Relaxed structures: Fm-3m TmN(100) on P42/mnm MgSb2O6(100)

4 cells of TmN(100) on 1 of MgSb2O6(100), with [001] along [010]; the film is strained by −2.6% and −3.1% in the plane and +1.2% along its normal. The learned potential PET-MAD placed the film on the substrate, for up to three pairs of terminations. DFT then relaxed up to 6 Å on each side of the interface, with the rest of the substrate held and the rest of the film rigid, and the same atoms of each slab alone.

The interface (8 Mg, 40 N, 48 O, 16 Sb and 40 Tm atoms), relaxed in r2SCAN+rVV10:
152
Lattice="4.6503 0 0 0 9.2538 0 0 0 57.6" pbc="T T F"
O 2.917 2.961 7.29
O 2.921 6.292 7.29
O 3.145 0 7.419
Mg 2.368 4.627 8.263
Sb 2.409 1.557 8.398
Sb 2.41 7.695 8.397
O 1.311 0 9.123
O 1.269 3.017 9.235
O 1.268 6.237 9.234
O 3.696 4.627 9.84
O 3.679 1.556 9.874
O 3.677 7.698 9.875
Sb 4.636 3.082 10.725
Sb 4.635 6.173 10.725
Mg 0.024 0 10.752
O 0.942 1.589 11.635
O 0.886 4.628 11.602
O 0.942 7.665 11.635
O 3.221 0.001 12.19
O 3.256 3.043 12.153
O 3.256 6.211 12.154
Sb 2.325 1.55 13.069
Mg 2.325 4.627 13.069
Sb 2.325 7.703 13.069
O 1.437 0 13.957
O 1.404 3.041 13.989
O 1.404 6.212 13.989
O 3.729 1.585 14.473
O 3.762 4.627 14.505
O 3.729 7.668 14.473
Mg 0 0 15.394
Sb 0 3.076 15.394
Sb 0 6.177 15.394
O 0.921 1.585 16.315
O 0.888 4.627 16.282
O 0.921 7.668 16.315
O 3.213 0 16.831
O 3.246 3.041 16.798
O 3.246 6.212 16.798
Sb 2.325 1.55 17.719
Mg 2.325 4.627 17.719
Sb 2.325 7.703 17.719
O 1.437 0 18.607
O 1.404 3.041 18.64
O 1.404 6.212 18.64
O 3.729 1.585 19.123
O 3.729 7.668 19.123
O 3.762 4.627 19.156
Mg 0 0 20.044
Sb 0 3.076 20.044
Sb 0 6.177 20.044
O 0.903 1.576 20.944
O 0.879 4.623 20.957
O 0.918 7.639 21.01
O 3.217 3.056 21.393
O 3.19 9.192 21.431
O 3.25 6.198 21.494
Sb 2.353 1.517 22.267
Sb 2.331 7.677 22.431
Mg 2.342 4.62 22.45
O 1.462 0.035 23.243
O 1.468 2.946 23.295
O 1.409 6.227 23.443
O 3.78 1.568 23.589
O 3.757 4.554 23.921
O 3.705 7.733 23.855
Mg 0.011 0.06 24.607
Sb 0.028 3.043 24.593
Sb 0.088 6.36 24.954
O 1.136 4.112 25.748
O 1.02 8.008 25.718
O 4.516 1.638 25.918
Tm 1.447 3.704 27.844
Tm 1.45 8.303 27.8
Tm 3.823 1.393 27.98
Tm 3.785 6.002 28.115
N 3.769 8.318 28.227
N 1.53 1.369 28.266
N 3.766 3.711 28.253
N 1.468 6.01 28.259
Tm 1.475 1.376 30.508
Tm 3.79 3.68 30.512
Tm 1.465 6.008 30.52
N 3.792 6.01 30.544
Tm 3.791 8.334 30.499
N 3.808 1.381 30.597
N 1.463 3.694 30.656
N 1.463 8.319 30.663
N 1.469 1.38 32.982
Tm 3.793 1.379 32.982
Tm 1.468 3.693 32.982
N 3.794 3.694 32.982
N 1.469 6.007 32.982
Tm 3.793 6.006 32.982
Tm 1.468 8.32 32.982
N 3.794 8.321 32.982
Tm 1.468 1.379 35.398
N 3.794 1.38 35.398
N 1.469 3.694 35.398
Tm 3.793 3.693 35.398
Tm 1.468 6.006 35.398
N 3.794 6.007 35.398
N 1.469 8.321 35.398
Tm 3.793 8.32 35.398
N 1.469 1.38 37.814
Tm 3.793 1.379 37.814
Tm 1.468 3.693 37.814
N 3.794 3.694 37.814
N 1.469 6.007 37.814
Tm 3.793 6.006 37.814
Tm 1.468 8.32 37.814
N 3.794 8.321 37.814
Tm 1.468 1.379 40.23
N 3.794 1.38 40.23
N 1.469 3.694 40.23
Tm 3.793 3.693 40.23
Tm 1.468 6.006 40.23
N 3.794 6.007 40.23
N 1.469 8.321 40.23
Tm 3.793 8.32 40.23
N 1.469 1.38 42.646
Tm 3.793 1.379 42.645
Tm 1.468 3.693 42.645
N 3.794 3.694 42.646
N 1.469 6.007 42.646
Tm 3.793 6.006 42.645
Tm 1.468 8.32 42.645
N 3.794 8.321 42.646
Tm 1.468 1.379 45.061
N 3.794 1.38 45.062
N 1.469 3.694 45.062
Tm 3.793 3.693 45.061
Tm 1.468 6.006 45.061
N 3.794 6.007 45.062
N 1.469 8.321 45.062
Tm 3.793 8.32 45.061
N 1.468 1.381 47.593
Tm 3.793 1.377 47.58
Tm 1.468 3.691 47.58
N 3.793 3.695 47.593
N 1.468 6.008 47.593
Tm 3.793 6.004 47.58
Tm 1.468 8.318 47.58
N 3.793 8.321 47.593
N 3.793 1.378 49.973
N 1.468 3.691 49.973
N 3.793 6.005 49.973
N 1.468 8.318 49.973
Tm 1.468 1.377 50.05
Tm 3.793 3.69 50.05
Tm 1.468 6.003 50.05
Tm 3.793 8.317 50.05

The strained slab of Fm-3m TmN(100) alone (40 N and 40 Tm atoms), relaxed in r2SCAN+rVV10:
80
Lattice="4.6503 0 0 0 9.2538 0 0 0 35.84" pbc="T T F"
N 1.512 1.343 7.138
Tm 3.837 1.342 7.093
Tm 1.512 3.656 7.093
N 3.837 3.656 7.138
N 1.512 5.97 7.139
Tm 3.837 5.969 7.094
Tm 1.512 8.283 7.093
N 3.837 8.283 7.138
N 3.837 1.343 9.444
N 1.512 3.656 9.444
N 3.837 5.97 9.444
N 1.512 8.283 9.444
Tm 1.512 1.342 9.46
Tm 3.837 3.656 9.46
Tm 1.512 5.969 9.46
Tm 3.837 8.283 9.46
N 1.512 1.343 11.881
Tm 3.837 1.342 11.88
Tm 1.512 3.656 11.88
N 3.837 3.657 11.881
N 1.512 5.97 11.881
Tm 3.837 5.969 11.88
Tm 1.512 8.283 11.88
N 3.837 8.284 11.881
Tm 1.512 1.342 14.296
N 3.837 1.343 14.296
N 1.512 3.657 14.296
Tm 3.837 3.656 14.296
Tm 1.512 5.969 14.296
N 3.837 5.97 14.296
N 1.512 8.284 14.296
Tm 3.837 8.283 14.296
N 1.512 1.343 16.712
Tm 3.837 1.342 16.712
Tm 1.512 3.656 16.712
N 3.837 3.657 16.712
N 1.512 5.97 16.712
Tm 3.837 5.969 16.712
Tm 1.512 8.283 16.712
N 3.837 8.284 16.712
Tm 1.512 1.342 19.128
N 3.837 1.343 19.128
N 1.512 3.657 19.128
Tm 3.837 3.656 19.128
Tm 1.512 5.969 19.128
N 3.837 5.97 19.128
N 1.512 8.284 19.128
Tm 3.837 8.283 19.128
N 1.512 1.343 21.544
Tm 3.837 1.342 21.544
Tm 1.512 3.656 21.544
N 3.837 3.657 21.544
N 1.512 5.97 21.544
Tm 3.837 5.969 21.544
Tm 1.512 8.283 21.544
N 3.837 8.284 21.544
Tm 1.512 1.342 23.96
N 3.837 1.343 23.96
N 1.512 3.657 23.96
Tm 3.837 3.656 23.96
Tm 1.512 5.969 23.96
N 3.837 5.97 23.96
N 1.512 8.284 23.96
Tm 3.837 8.283 23.96
N 1.512 1.344 26.491
Tm 3.837 1.34 26.479
Tm 1.512 3.654 26.479
N 3.837 3.657 26.491
N 1.512 5.971 26.491
Tm 3.837 5.967 26.479
Tm 1.512 8.281 26.479
N 3.837 8.284 26.491
Tm 1.511 1.339 28.949
N 3.836 1.341 28.872
N 1.511 3.654 28.872
Tm 3.837 3.653 28.949
Tm 1.511 5.966 28.949
N 3.836 5.968 28.872
N 1.511 8.281 28.872
Tm 3.837 8.28 28.949
